Relaxed surfaces of Sr3MoO6 (P1)

Miller indices refer to the conventional cell with roughly a = 10.1 Å, b = 10.1 Å, c = 10.1 Å, alpha = 80.6°, beta = 71.4°, gamma = 60.5°. A slab's termination, or an adsorbate's site, needn't be the most stable one. Unless it was free, the lattice is the bulk crystal's, which may come from another functional.

A (11-1) slab (12 Mo, 72 O and 36 Sr atoms), relaxed in r2SCAN with the first 55 atoms held:
120
Lattice="10.1784 0 0 3.55 15.0303 0 0 0 26.4329" pbc="T T F"
Sr 8.694 7.756 9.55
O 2.239 2.715 9.612
Sr 10.388 4.192 9.593
O 3.718 8.172 9.679
O 7.401 0.206 9.833
O 12.233 11.741 9.753
Sr 7.121 11.327 9.935
Sr 2.235 0.322 10.038
O 3.088 5.217 10.545
O 9.596 1.779 10.583
Mo 3.746 3.425 10.579
O 8.278 5.422 10.63
O 6.202 9.003 10.624
Mo 10.628 10.92 10.598
O 5.217 12.819 10.646
O 4.632 1.695 10.674
Sr 9.089 14.09 10.665
Sr 11.806 7.519 10.823
O 8.975 10.344 11.237
Sr 3.989 10.359 11.279
Sr 12.601 13.949 11.318
Sr 7.124 2.298 11.497
Sr 5.103 6.705 11.466
O 5.217 4.113 11.641
O 11.717 9.924 11.815
O 9.465 7.491 11.89
O 10.599 12.407 11.87
O 10.576 4.992 12.012
O 2.762 2.933 12.166
O 7.158 14.051 12.167
Mo 8.844 5.678 12.412
O 4.643 14.834 12.357
O 6.447 11.471 12.594
Mo 5.505 13.15 12.552
O 6.33 0.11 12.721
Sr 7.505 9.109 12.736
Sr 10.626 2.327 12.775
O 7.126 6.478 12.93
O 2.907 7.33 12.867
O 3.758 12.337 12.892
O 8.301 3.94 13.04
Sr 3.998 1.239 13.411
O 4.977 8.916 13.385
Sr 2.46 4.975 13.497
O 8.727 0.905 13.717
Sr 8.648 12.602 13.72
Sr 5.975 4.411 13.923
Sr 10.737 8.241 13.885
Sr 11.89 11.456 13.91
O 9.36 6.187 14.237
Mo 7.055 0.328 14.396
O 6.33 2.107 14.426
O 9.652 10.411 14.42
O 5.757 13.248 14.418
Mo 3.822 7.979 14.456
O 3.957 0.78 6.348
O 1.925 7.173 6.435
O 8.72 13.073 6.409
O 5.818 13.412 6.713
O 9.166 5.375 6.927
Mo 7.4 14.123 6.913
O 11.905 11.435 6.952
O 9.704 8.032 7.075
Sr 2.313 2.743 7.187
Mo 10.612 6.451 7.186
O 4.764 8.226 7.214
Sr 9.565 10.471 7.234
O 7.911 0.746 7.377
O 1.601 4.845 7.43
Sr 2.52 9.337 7.694
O 10.284 2.126 7.896
Sr 11.026 13.377 7.895
Sr 3.858 12.428 8.1
Sr 3.633 6.078 8.185
O 7.256 9.418 8.202
Sr 5.79 1.603 8.357
Sr 7.141 4.888 8.365
O 4.609 3.733 8.711
Mo 5.62 8.724 8.703
O 7.629 14.374 8.676
Mo 8.998 1.242 8.78
O 4.821 10.437 8.811
O 10.709 6.549 9.009
O 6.091 6.883 9.048
O 13.456 14.622 8.956
O 7.756 2.781 9.055
O 10.678 9.495 9.319
O 9.485 12.013 9.251
O 4.707 6.298 14.433
O 2.557 9.334 14.641
O 10.964 13.531 14.635
O 2.006 1.292 14.864
O 11.005 3.719 14.933
O 8.765 14.942 15.196
O 3.77 3.479 15.25
Sr 3.724 14.737 15.444
Sr 8.627 2.985 15.487
O 2.216 6.819 15.477
Sr 7.244 6.986 15.485
Sr 4.794 11.345 15.76
O 7.248 9.54 16.053
Mo 8.923 10.188 16.147
O 8.436 12.011 16.138
O 7.642 0.678 16.222
O 6.861 4.699 16.234
O 4.397 8.21 16.213
O 9.683 8.391 16.16
Mo 1.938 2.599 16.274
Sr 10.573 5.709 16.285
O 12.511 11.492 16.293
Sr 6.822 14.195 16.528
Sr 5.407 2.146 16.579
Sr 3.999 5.49 16.615
O 10.549 1.948 16.858
Sr 12.11 9.291 16.939
Sr 10.843 12.943 16.949
O 4.778 13.301 16.955
O 3.165 1.621 17.265
O 2.049 4.202 17.27
O 9.964 10.537 17.598

A (11-1) slab with H added as an adsorbate (1 H, 12 Mo, 72 O and 36 Sr atoms, net moment 1 μB), relaxed in r2SCAN with the first 38 atoms held:
121
Lattice="10.1784 0 0 3.55 15.0303 0 0 0 26.4329" pbc="T T F"
O 3.957 0.78 6.341
O 1.925 7.173 6.429
O 8.72 13.073 6.402
O 5.818 13.412 6.707
O 9.166 5.375 6.921
O 11.905 11.435 6.945
Mo 7.4 14.123 6.906
O 9.704 8.032 7.068
Sr 2.313 2.743 7.181
Mo 10.612 6.451 7.18
O 4.764 8.226 7.207
Sr 9.565 10.471 7.227
O 7.911 0.746 7.37
O 1.601 4.845 7.424
Sr 2.52 9.337 7.687
O 10.284 2.126 7.89
Sr 11.026 13.377 7.888
Sr 3.858 12.428 8.093
Sr 3.633 6.078 8.178
O 7.256 9.418 8.195
Sr 5.79 1.603 8.35
Sr 7.141 4.888 8.358
O 4.609 3.733 8.705
Mo 5.62 8.724 8.697
O 7.629 14.374 8.67
Mo 8.998 1.242 8.773
O 4.821 10.437 8.804
O 13.456 14.622 8.949
O 7.756 2.781 9.049
O 10.709 6.549 9.003
O 6.091 6.883 9.041
O 9.485 12.013 9.244
O 10.678 9.495 9.313
Sr 8.694 7.756 9.543
O 2.239 2.715 9.606
Sr 10.388 4.192 9.586
O 3.718 8.172 9.672
O 12.233 11.741 9.747
O 7.432 0.187 9.865
Sr 7.106 11.343 9.996
Sr 1.999 0.374 10.139
O 4.674 1.675 10.531
Mo 3.796 3.426 10.538
O 3.134 5.208 10.513
O 9.605 1.728 10.57
O 8.318 5.444 10.575
O 6.189 8.988 10.643
Mo 10.654 10.928 10.574
O 4.984 12.716 10.601
Sr 9.133 14.097 10.68
Sr 11.83 7.559 10.851
Sr 4.02 10.303 11.227
O 8.988 10.36 11.22
Sr 12.627 13.898 11.24
O 5.34 4.095 11.413
Sr 5.115 6.724 11.406
Sr 7.172 2.197 11.486
O 7.02 14.012 11.707
O 11.721 9.935 11.784
O 10.614 12.418 11.824
O 9.461 7.497 11.922
O 10.574 5.002 12.006
O 2.852 2.933 12.112
O 4.551 14.812 12.338
Mo 8.852 5.672 12.399
Mo 5.501 13.133 12.444
O 6.439 11.442 12.564
Sr 7.504 9.111 12.705
Sr 10.591 2.353 12.811
O 7.124 6.499 12.887
O 2.784 7.386 12.933
O 9.637 14.964 12.86
O 8.289 3.934 12.97
O 3.851 12.325 13.098
Sr 3.847 1.13 13.464
Sr 2.414 4.953 13.526
O 5.025 8.918 13.505
O 8.617 0.952 13.727
Sr 8.596 12.695 13.68
Sr 5.903 4.339 13.768
Sr 11.885 11.423 13.843
Sr 10.734 8.15 13.932
O 6.15 13.527 14.146
O 6.235 2.085 14.213
O 9.315 6.112 14.252
O 4.613 6.227 14.256
O 9.666 10.429 14.387
Mo 6.987 0.319 14.462
Mo 3.816 7.961 14.478
O 11.14 13.569 14.645
O 1.786 1.268 14.813
O 2.624 9.39 14.78
O 10.927 3.724 14.937
Sr 3.672 14.451 14.942
O 3.676 3.4 15.145
Sr 5.437 11.094 15.139
Sr 7.144 6.899 15.398
O 8.775 14.833 15.371
Sr 8.55 3.008 15.459
O 2.222 6.821 15.516
O 7.212 9.351 15.585
O 8.069 11.986 15.987
Mo 8.826 10.107 16.059
O 7.448 0.821 16.226
O 6.627 4.568 16.17
O 4.555 7.977 16.16
O 9.734 8.296 16.228
Mo 1.805 2.573 16.266
Sr 10.558 5.75 16.332
O 4.627 12.885 16.415
Sr 5.303 2.196 16.492
Sr 4.028 5.416 16.531
Sr 6.638 14.102 16.497
O 12.334 11.685 16.598
H 3.057 12.118 16.631
O 10.431 2.022 16.922
Sr 10.32 13.02 16.851
Sr 11.922 9.344 17
O 3.051 1.533 17.173
O 2.046 4.16 17.241
O 9.823 10.645 17.495

A (11-1) slab with H added as an adsorbate (1 H, 12 Mo, 72 O and 36 Sr atoms, net moment 1 μB), relaxed in r2SCAN with the first 38 atoms held:
121
Lattice="10.1784 0 0 3.55 15.0303 0 0 0 26.4329" pbc="T T F"
O 3.957 0.78 6.341
O 1.925 7.173 6.429
O 8.72 13.073 6.402
O 5.818 13.412 6.707
O 9.166 5.375 6.921
O 11.905 11.435 6.945
Mo 7.4 14.123 6.906
O 9.704 8.032 7.068
Sr 2.313 2.743 7.181
Mo 10.612 6.451 7.18
O 4.764 8.226 7.207
Sr 9.565 10.471 7.227
O 7.911 0.746 7.37
O 1.601 4.845 7.424
Sr 2.52 9.337 7.687
O 10.284 2.126 7.89
Sr 11.026 13.377 7.888
Sr 3.858 12.428 8.093
Sr 3.633 6.078 8.178
O 7.256 9.418 8.195
Sr 5.79 1.603 8.35
Sr 7.141 4.888 8.358
O 4.609 3.733 8.705
Mo 5.62 8.724 8.697
O 7.629 14.374 8.67
Mo 8.998 1.242 8.773
O 4.821 10.437 8.804
O 13.456 14.622 8.949
O 7.756 2.781 9.049
O 10.709 6.549 9.003
O 6.091 6.883 9.041
O 9.485 12.013 9.244
O 10.678 9.495 9.313
Sr 8.694 7.756 9.543
O 2.239 2.715 9.606
Sr 10.388 4.192 9.586
O 3.718 8.172 9.672
O 12.233 11.741 9.747
O 7.444 0.189 9.862
Sr 7.102 11.353 10.002
Sr 2.02 0.341 10.155
Mo 3.799 3.431 10.524
O 3.13 5.212 10.5
O 4.67 1.666 10.557
O 9.6 1.778 10.554
O 8.332 5.47 10.58
O 6.152 8.964 10.649
Mo 10.645 10.917 10.576
O 4.971 12.744 10.587
Sr 9.145 14.084 10.661
Sr 11.841 7.569 10.856
Sr 3.989 10.333 11.248
O 8.981 10.279 11.154
Sr 5.117 6.693 11.348
Sr 12.615 13.885 11.276
O 5.348 4.097 11.398
Sr 7.215 2.139 11.536
O 11.691 9.928 11.809
O 7.119 14.002 11.821
O 10.528 12.358 11.872
O 10.581 5.055 12.041
O 9.481 7.516 11.963
O 2.871 2.97 12.112
O 4.538 14.896 12.287
Mo 8.831 5.7 12.392
Mo 5.47 13.093 12.418
O 6.483 11.381 12.461
Sr 7.469 9.129 12.64
Sr 10.627 2.417 12.711
O 7.107 6.506 12.841
O 3.014 7.417 12.846
O 9.863 14.894 12.823
O 8.301 3.98 12.975
O 3.73 12.261 13.115
Sr 3.96 1.122 13.29
Sr 2.471 4.98 13.506
Sr 8.404 12.72 13.62
O 8.602 1.075 13.728
Sr 5.885 4.307 13.753
O 5.269 8.923 13.896
Sr 11.778 11.438 13.927
Sr 10.726 8.09 13.99
O 6.207 2.064 14.196
O 6.009 13.422 14.193
O 9.236 6.186 14.319
O 4.705 6.252 14.38
Mo 6.996 0.255 14.526
Mo 3.86 7.958 14.5
O 2.592 9.31 14.618
O 9.362 10.328 14.61
Sr 3.788 14.724 14.627
O 2.074 1.254 14.836
O 11.46 13.682 14.826
O 11.005 3.683 14.864
O 3.683 3.491 15.183
O 8.784 14.779 15.197
Sr 8.574 2.993 15.388
O 2.179 6.729 15.355
Sr 7.054 6.839 15.359
Sr 4.758 11.401 15.371
O 7.486 11.858 16.081
Mo 1.913 2.606 16.224
O 6.628 4.569 16.161
O 7.454 0.912 16.251
Sr 10.569 5.611 16.326
O 4.272 8.012 16.332
Mo 8.553 10.442 16.253
O 12.668 11.3 16.371
Sr 6.571 14.365 16.44
Sr 5.369 2.274 16.479
O 7.497 9.057 16.517
Sr 4 5.445 16.588
O 4.374 13.499 16.595
O 10.515 1.987 16.79
O 10.119 7.996 16.756
Sr 12.285 9.158 17.001
Sr 12.314 13.385 17.147
O 3.145 1.64 17.242
O 2.057 4.168 17.268
H 9.399 8.252 17.338
O 9.672 10.733 17.549

A (11-1) slab with H added as an adsorbate (1 H, 12 Mo, 72 O and 36 Sr atoms, net moment 1 μB), relaxed in r2SCAN with the first 38 atoms held:
121
Lattice="10.1784 0 0 3.55 15.0303 0 0 0 26.4329" pbc="T T F"
O 3.957 0.78 6.341
O 1.925 7.173 6.429
O 8.72 13.073 6.402
O 5.818 13.412 6.707
O 9.166 5.375 6.921
O 11.905 11.435 6.945
Mo 7.4 14.123 6.906
O 9.704 8.032 7.068
Sr 2.313 2.743 7.181
Mo 10.612 6.451 7.18
O 4.764 8.226 7.207
Sr 9.565 10.471 7.227
O 7.911 0.746 7.37
O 1.601 4.845 7.424
Sr 2.52 9.337 7.687
O 10.284 2.126 7.89
Sr 11.026 13.377 7.888
Sr 3.858 12.428 8.093
Sr 3.633 6.078 8.178
O 7.256 9.418 8.195
Sr 5.79 1.603 8.35
Sr 7.141 4.888 8.358
O 4.609 3.733 8.705
Mo 5.62 8.724 8.697
O 7.629 14.374 8.67
Mo 8.998 1.242 8.773
O 4.821 10.437 8.804
O 13.456 14.622 8.949
O 7.756 2.781 9.049
O 10.709 6.549 9.003
O 6.091 6.883 9.041
O 9.485 12.013 9.244
O 10.678 9.495 9.313
Sr 8.694 7.756 9.543
O 2.239 2.715 9.606
Sr 10.388 4.192 9.586
O 3.718 8.172 9.672
O 12.233 11.741 9.747
O 7.443 0.197 9.854
Sr 7.08 11.407 10.002
Sr 1.995 0.281 10.139
O 4.648 1.681 10.543
Mo 3.766 3.422 10.539
O 3.122 5.209 10.467
O 9.604 1.73 10.576
O 8.297 5.452 10.57
O 6.146 8.98 10.648
Mo 10.65 10.918 10.56
O 4.924 12.768 10.62
Sr 9.163 14.079 10.672
Sr 11.887 7.47 10.905
Sr 3.976 10.366 11.177
O 8.973 10.361 11.183
Sr 5.162 6.677 11.316
Sr 12.648 13.947 11.306
Sr 7.165 2.21 11.513
O 5.283 4.095 11.516
O 7.094 13.889 11.746
O 11.705 9.885 11.773
O 10.598 12.398 11.83
O 9.465 7.515 11.886
O 10.582 5.054 12.03
O 2.829 2.96 12.124
Mo 8.833 5.691 12.389
O 4.652 14.854 12.377
O 6.358 11.371 12.459
Mo 5.478 13.06 12.525
Sr 7.489 9.165 12.635
O 6.204 0.114 12.754
Sr 10.606 2.298 12.772
O 7.09 6.524 12.88
O 8.286 3.976 12.979
O 3.186 7.172 12.981
O 3.781 12.334 13.14
Sr 3.821 0.973 13.227
Sr 2.386 4.879 13.642
Sr 8.586 12.682 13.711
O 8.676 0.87 13.769
Sr 5.889 4.421 13.825
Sr 11.809 11.384 13.821
Sr 10.7 8.14 13.9
O 5.318 8.816 14.014
O 9.27 6.203 14.208
O 6.155 13.441 14.196
O 6.367 2.22 14.37
O 9.368 10.313 14.382
Mo 6.964 0.27 14.462
O 2.621 9.266 14.525
Mo 3.883 7.911 14.633
O 10.985 13.493 14.648
O 1.947 1.381 14.766
O 4.881 6.287 14.934
O 10.863 3.658 14.963
Sr 3.82 14.539 15.057
O 8.624 14.953 15.122
Sr 8.598 2.795 15.421
O 3.725 3.592 15.406
Sr 7.203 7.228 15.376
O 2.078 6.72 15.477
Sr 4.66 11.048 15.706
O 9.56 8.361 16.148
Mo 8.809 10.204 16.205
O 12.427 11.339 16.236
O 8.501 12.093 16.154
O 7.371 0.669 16.28
Mo 1.734 2.488 16.299
Sr 10.293 5.657 16.299
O 7.117 9.647 16.323
Sr 5.157 1.971 16.431
O 7.655 4.961 16.527
O 4.048 8.237 16.479
O 4.791 13.13 16.631
Sr 6.845 14.001 16.598
O 10.388 1.709 16.785
Sr 3.625 5.506 16.821
Sr 11.942 9.182 16.91
Sr 10.865 12.84 16.96
O 2.968 1.492 17.252
O 1.733 4.057 17.336
H 7.431 4.854 17.458
O 9.917 10.514 17.622

A (11-1) slab with H added as an adsorbate (1 H, 12 Mo, 72 O and 36 Sr atoms, net moment 1 μB), relaxed in r2SCAN with the first 38 atoms held:
121
Lattice="10.1784 0 0 3.55 15.0303 0 0 0 26.4329" pbc="T T F"
O 3.957 0.78 6.341
O 1.925 7.173 6.429
O 8.72 13.073 6.402
O 5.818 13.412 6.707
O 9.166 5.375 6.921
O 11.905 11.435 6.945
Mo 7.4 14.123 6.906
O 9.704 8.032 7.068
Sr 2.313 2.743 7.181
Mo 10.612 6.451 7.18
O 4.764 8.226 7.207
Sr 9.565 10.471 7.227
O 7.911 0.746 7.37
O 1.601 4.845 7.424
Sr 2.52 9.337 7.687
O 10.284 2.126 7.89
Sr 11.026 13.377 7.888
Sr 3.858 12.428 8.093
Sr 3.633 6.078 8.178
O 7.256 9.418 8.195
Sr 5.79 1.603 8.35
Sr 7.141 4.888 8.358
O 4.609 3.733 8.705
Mo 5.62 8.724 8.697
O 7.629 14.374 8.67
Mo 8.998 1.242 8.773
O 4.821 10.437 8.804
O 13.456 14.622 8.949
O 7.756 2.781 9.049
O 10.709 6.549 9.003
O 6.091 6.883 9.041
O 9.485 12.013 9.244
O 10.678 9.495 9.313
Sr 8.694 7.756 9.543
O 2.239 2.715 9.606
Sr 10.388 4.192 9.586
O 3.718 8.172 9.672
O 12.233 11.741 9.747
O 7.424 0.188 9.854
Sr 7.072 11.395 9.972
Sr 1.986 0.306 10.187
O 4.676 1.702 10.543
Mo 3.763 3.423 10.542
O 3.151 5.212 10.46
O 9.598 1.717 10.579
O 8.303 5.453 10.559
O 6.144 8.987 10.649
Mo 10.639 10.918 10.555
O 4.969 12.761 10.608
Sr 9.132 14.094 10.692
Sr 11.882 7.469 10.901
Sr 3.968 10.358 11.167
O 8.967 10.361 11.17
Sr 5.157 6.669 11.349
Sr 12.624 13.919 11.282
Sr 7.166 2.217 11.5
O 5.224 4.07 11.633
O 11.696 9.892 11.769
O 10.584 12.403 11.826
O 7.049 14.01 11.817
O 9.461 7.53 11.865
O 10.61 5.083 12.011
O 2.769 2.94 12.091
Mo 8.86 5.695 12.387
O 6.432 11.428 12.432
O 4.569 14.777 12.398
Mo 5.476 13.066 12.537
Sr 7.501 9.157 12.623
O 6.209 0.119 12.775
Sr 10.582 2.327 12.797
O 8.323 3.962 12.949
O 7.103 6.518 12.882
O 3.119 7.203 12.96
O 3.813 12.265 13.099
Sr 3.901 1.122 13.307
Sr 2.436 4.882 13.644
Sr 8.572 12.693 13.699
O 8.65 0.86 13.825
Sr 11.812 11.378 13.814
Sr 6.028 4.427 13.912
Sr 10.719 8.139 13.879
O 5.318 8.783 13.975
O 9.297 6.221 14.176
O 6.129 13.378 14.229
O 9.366 10.325 14.364
Mo 6.96 0.257 14.496
O 6.39 2.184 14.462
O 2.613 9.271 14.534
Mo 3.872 7.9 14.618
O 10.937 13.476 14.621
O 1.922 1.363 14.689
O 10.859 3.657 14.937
O 4.786 6.231 14.857
Sr 3.845 14.571 15.113
O 8.656 14.953 15.156
O 3.654 3.47 15.396
Sr 7.171 7.264 15.385
Sr 8.641 2.74 15.531
O 2.063 6.746 15.502
Sr 4.666 11.047 15.704
O 9.539 8.395 16.109
O 8.53 12.087 16.124
Mo 8.829 10.213 16.186
O 12.427 11.344 16.225
O 7.422 0.564 16.314
Mo 1.811 2.477 16.252
O 7.666 4.968 16.272
Sr 10.285 5.622 16.281
O 7.128 9.685 16.311
O 4.096 8.241 16.445
Sr 5.202 1.993 16.572
Sr 6.86 13.974 16.622
O 10.465 1.66 16.743
O 4.8 13.113 16.654
Sr 3.646 5.46 16.854
Sr 11.968 9.164 16.903
Sr 10.894 12.859 16.965
H 7.144 4.807 17.081
O 2.996 1.418 17.201
O 1.75 4.022 17.304
O 9.911 10.506 17.611

A (11-1) slab with H added as an adsorbate (1 H, 12 Mo, 72 O and 36 Sr atoms, net moment 1 μB), relaxed in r2SCAN with the first 38 atoms held:
121
Lattice="10.1784 0 0 3.55 15.0303 0 0 0 26.4329" pbc="T T F"
O 3.957 0.78 6.341
O 1.925 7.173 6.429
O 8.72 13.073 6.402
O 5.818 13.412 6.707
O 9.166 5.375 6.921
O 11.905 11.435 6.945
Mo 7.4 14.123 6.906
O 9.704 8.032 7.068
Sr 2.313 2.743 7.181
Mo 10.612 6.451 7.18
O 4.764 8.226 7.207
Sr 9.565 10.471 7.227
O 7.911 0.746 7.37
O 1.601 4.845 7.424
Sr 2.52 9.337 7.687
O 10.284 2.126 7.89
Sr 11.026 13.377 7.888
Sr 3.858 12.428 8.093
Sr 3.633 6.078 8.178
O 7.256 9.418 8.195
Sr 5.79 1.603 8.35
Sr 7.141 4.888 8.358
O 4.609 3.733 8.705
Mo 5.62 8.724 8.697
O 7.629 14.374 8.67
Mo 8.998 1.242 8.773
O 4.821 10.437 8.804
O 13.456 14.622 8.949
O 7.756 2.781 9.049
O 10.709 6.549 9.003
O 6.091 6.883 9.041
O 9.485 12.013 9.244
O 10.678 9.495 9.313
Sr 8.694 7.756 9.543
O 2.239 2.715 9.606
Sr 10.388 4.192 9.586
O 3.718 8.172 9.672
O 12.233 11.741 9.747
O 7.408 0.175 9.856
Sr 7.114 11.325 9.957
Sr 1.979 0.393 10.232
O 4.674 1.692 10.544
Mo 3.782 3.438 10.53
O 3.147 5.219 10.483
O 9.609 1.709 10.582
O 8.31 5.442 10.57
O 6.182 8.986 10.643
Mo 10.643 10.924 10.567
O 5.052 12.769 10.628
Sr 9.096 14.11 10.717
Sr 11.836 7.555 10.85
Sr 4.007 10.308 11.226
O 8.984 10.309 11.165
Sr 12.597 13.904 11.256
Sr 5.15 6.725 11.385
Sr 7.172 2.209 11.5
O 5.275 4.087 11.518
O 11.714 9.935 11.77
O 10.565 12.411 11.825
O 9.478 7.503 11.911
O 10.606 5.042 11.988
O 7.027 14.151 11.966
O 2.783 2.943 12.077
Mo 8.874 5.683 12.391
O 6.537 11.485 12.448
O 4.507 14.763 12.428
Mo 5.525 13.099 12.492
Sr 7.516 9.175 12.709
O 6.262 0.051 12.8
Sr 10.591 2.356 12.815
O 8.328 3.939 12.941
O 7.165 6.543 12.902
O 2.896 7.339 12.883
O 3.856 12.246 13.088
Sr 3.985 1.305 13.423
Sr 2.454 4.953 13.522
O 5.057 9.01 13.547
Sr 5.99 4.432 13.833
Sr 11.838 11.435 13.818
Sr 8.607 12.749 13.765
O 8.718 0.967 13.859
Sr 10.709 8.134 13.92
O 6.371 2.173 14.25
O 9.351 6.067 14.243
O 9.556 10.388 14.341
O 6.031 13.281 14.311
O 4.738 6.355 14.409
Mo 3.829 8.002 14.442
Mo 7.023 0.346 14.5
O 2.538 9.359 14.59
O 11.11 13.582 14.669
O 1.906 1.275 14.808
O 10.975 3.697 14.945
Sr 3.761 14.492 14.943
O 3.798 3.499 15.11
O 8.741 14.98 15.218
Sr 5.005 11.041 15.308
Sr 8.582 3.02 15.47
O 2.224 6.801 15.466
Sr 7.297 7.018 15.46
O 7.128 9.589 15.823
O 9.538 8.24 16.133
Mo 8.85 10.16 16.096
O 8.425 12.125 16.138
O 6.736 4.667 16.217
O 4.326 8.271 16.213
O 7.434 0.817 16.284
Mo 1.836 2.555 16.266
Sr 10.574 5.746 16.326
O 12.695 11.591 16.317
Sr 5.37 2.279 16.5
Sr 6.851 14.142 16.491
Sr 4.036 5.477 16.558
O 4.757 13.09 16.822
O 10.485 1.947 16.909
Sr 12.159 9.366 16.902
Sr 10.756 12.834 16.932
H 3.903 12.647 17.005
O 3.131 1.571 17.166
O 2.075 4.149 17.229
O 10.044 10.521 17.459

A (11-1) slab with H added as an adsorbate (1 H, 12 Mo, 72 O and 36 Sr atoms, net moment 1 μB), relaxed in r2SCAN with the first 38 atoms held:
121
Lattice="10.1784 0 0 3.55 15.0303 0 0 0 26.4329" pbc="T T F"
O 3.957 0.78 6.341
O 1.925 7.173 6.429
O 8.72 13.073 6.402
O 5.818 13.412 6.707
O 9.166 5.375 6.921
O 11.905 11.435 6.945
Mo 7.4 14.123 6.906
O 9.704 8.032 7.068
Sr 2.313 2.743 7.181
Mo 10.612 6.451 7.18
O 4.764 8.226 7.207
Sr 9.565 10.471 7.227
O 7.911 0.746 7.37
O 1.601 4.845 7.424
Sr 2.52 9.337 7.687
O 10.284 2.126 7.89
Sr 11.026 13.377 7.888
Sr 3.858 12.428 8.093
Sr 3.633 6.078 8.178
O 7.256 9.418 8.195
Sr 5.79 1.603 8.35
Sr 7.141 4.888 8.358
O 4.609 3.733 8.705
Mo 5.62 8.724 8.697
O 7.629 14.374 8.67
Mo 8.998 1.242 8.773
O 4.821 10.437 8.804
O 13.456 14.622 8.949
O 7.756 2.781 9.049
O 10.709 6.549 9.003
O 6.091 6.883 9.041
O 9.485 12.013 9.244
O 10.678 9.495 9.313
Sr 8.694 7.756 9.543
O 2.239 2.715 9.606
Sr 10.388 4.192 9.586
O 3.718 8.172 9.672
O 12.233 11.741 9.747
O 7.407 0.174 9.853
Sr 7.109 11.33 9.965
Sr 1.982 0.38 10.232
O 4.672 1.688 10.549
Mo 3.784 3.442 10.528
O 3.149 5.223 10.482
O 9.608 1.708 10.581
O 8.309 5.448 10.568
O 6.181 8.988 10.644
Mo 10.643 10.924 10.567
O 5.055 12.77 10.631
Sr 9.096 14.105 10.715
Sr 11.833 7.557 10.849
Sr 4.005 10.311 11.219
O 8.985 10.313 11.166
Sr 12.591 13.909 11.264
Sr 5.15 6.725 11.385
Sr 7.178 2.204 11.501
O 5.288 4.088 11.502
O 11.713 9.935 11.772
O 10.568 12.407 11.83
O 9.474 7.509 11.91
O 10.605 5.051 11.981
O 7.026 14.145 11.966
O 2.796 2.959 12.078
Mo 8.873 5.689 12.389
O 4.5 14.747 12.432
O 6.543 11.489 12.456
Mo 5.514 13.096 12.508
Sr 7.52 9.175 12.709
O 6.291 0.039 12.79
Sr 10.602 2.371 12.804
O 8.329 3.943 12.935
O 7.158 6.543 12.903
O 2.877 7.349 12.885
O 3.866 12.206 13.076
Sr 4.009 1.289 13.383
Sr 2.445 4.962 13.52
O 5.08 8.978 13.558
Sr 5.996 4.43 13.821
Sr 11.842 11.433 13.824
Sr 8.611 12.732 13.766
O 8.718 0.973 13.854
Sr 10.709 8.14 13.923
O 6.359 2.169 14.24
O 9.343 6.074 14.237
O 9.561 10.383 14.349
O 6.026 13.284 14.319
O 4.69 6.311 14.378
Mo 3.832 7.987 14.439
Mo 7.03 0.334 14.498
O 2.565 9.361 14.597
O 1.944 1.317 14.715
O 11.119 13.578 14.685
O 10.965 3.719 14.927
Sr 3.802 14.607 15.017
O 3.74 3.481 15.145
O 8.748 14.972 15.199
Sr 4.961 11.047 15.309
Sr 8.587 3.017 15.452
O 2.205 6.81 15.48
Sr 7.28 7.027 15.464
O 7.12 9.61 15.844
O 9.525 8.228 16.133
Mo 8.847 10.152 16.108
Mo 1.879 2.553 16.211
O 6.713 4.671 16.207
O 4.346 8.211 16.211
O 8.465 12.136 16.15
O 7.439 0.829 16.276
Sr 10.56 5.735 16.322
O 12.713 11.553 16.339
Sr 5.368 2.269 16.487
Sr 6.891 14.093 16.508
Sr 4.018 5.473 16.562
O 10.518 1.852 16.779
O 4.759 13.098 16.83
Sr 12.152 9.324 16.904
Sr 10.781 12.804 16.946
H 3.91 12.642 17.013
O 3.137 1.535 17.127
O 2.051 4.121 17.231
O 10.052 10.499 17.471
